Relaxed crystal structures

Sr3Ga5 (P63/mmc), relaxed in r2SCAN:
{"group": "P6_3/mmc", "cell": {"a": 5.716, "c": 14.022}, "sites": [["Sr", "2a", 0, 0, 0], ["Sr", "4f", "1/3", "2/3", 0.1252], ["Ga", "4f", "1/3", "2/3", 0.6059], ["Ga", "6h", 0.8425, 0.685, 0.25]]}

Ra3Al5 (P63/mmc), relaxed in r2SCAN:
{"group": "P6_3/mmc", "cell": {"a": 6.519, "c": 13.975}, "sites": [["Ra", "2a", 0, 0, 0], ["Ra", "4f", "1/3", "2/3", 0.1173], ["Al", "4f", "1/3", "2/3", 0.6429], ["Al", "6h", 0.8652, 0.7304, 0.25]]}

Sr3Al5 (P63/mmc), relaxed in r2SCAN:
{"group": "P6_3/mmc", "cell": {"a": 5.803, "c": 14.49}, "sites": [["Sr", "2a", 0, 0, 0], ["Sr", "4f", "1/3", "2/3", 0.1255], ["Al", "4f", "1/3", "2/3", 0.605], ["Al", "6h", 0.8384, 0.6768, 0.25]]}

Ba3Ga5 (P63/mmc), relaxed in r2SCAN:
{"group": "P6_3/mmc", "cell": {"a": 6.113, "c": 13.705}, "sites": [["Ba", "2a", 0, 0, 0], ["Ba", "4f", "1/3", "2/3", 0.1221], ["Ga", "4f", "1/3", "2/3", 0.6266], ["Ga", "6h", 0.8583, 0.7166, 0.25]]}

Ba3Al5 (P63/mmc), no spin, relaxed in r2SCAN:
{"group": "P6_3/mmc", "cell": {"a": 6.38, "c": 13.67}, "sites": [["Ba", "2a", 0, 0, 0], ["Ba", "4f", "1/3", "2/3", 0.1198], ["Al", "4f", "1/3", "2/3", 0.6356], ["Al", "6h", 0.8632, 0.7264, 0.25]]}

Ba3Al5 (P63/mmc), relaxed in r2SCAN:
{"group": "P6_3/mmc", "cell": {"a": 6.378, "c": 13.676}, "sites": [["Ba", "2a", 0, 0, 0], ["Ba", "4f", "1/3", "2/3", 0.1199], ["Al", "4f", "1/3", "2/3", 0.6355], ["Al", "6h", 0.8631, 0.7262, 0.25]]}

Ra3Ga5 (P63/mmc), relaxed in r2SCAN:
{"group": "P6_3/mmc", "cell": {"a": 6.317, "c": 13.816}, "sites": [["Ra", "2a", 0, 0, 0], ["Ra", "4f", "1/3", "2/3", 0.1182], ["Ga", "4f", "1/3", "2/3", 0.6374], ["Ga", "6h", 0.8633, 0.7266, 0.25]]}
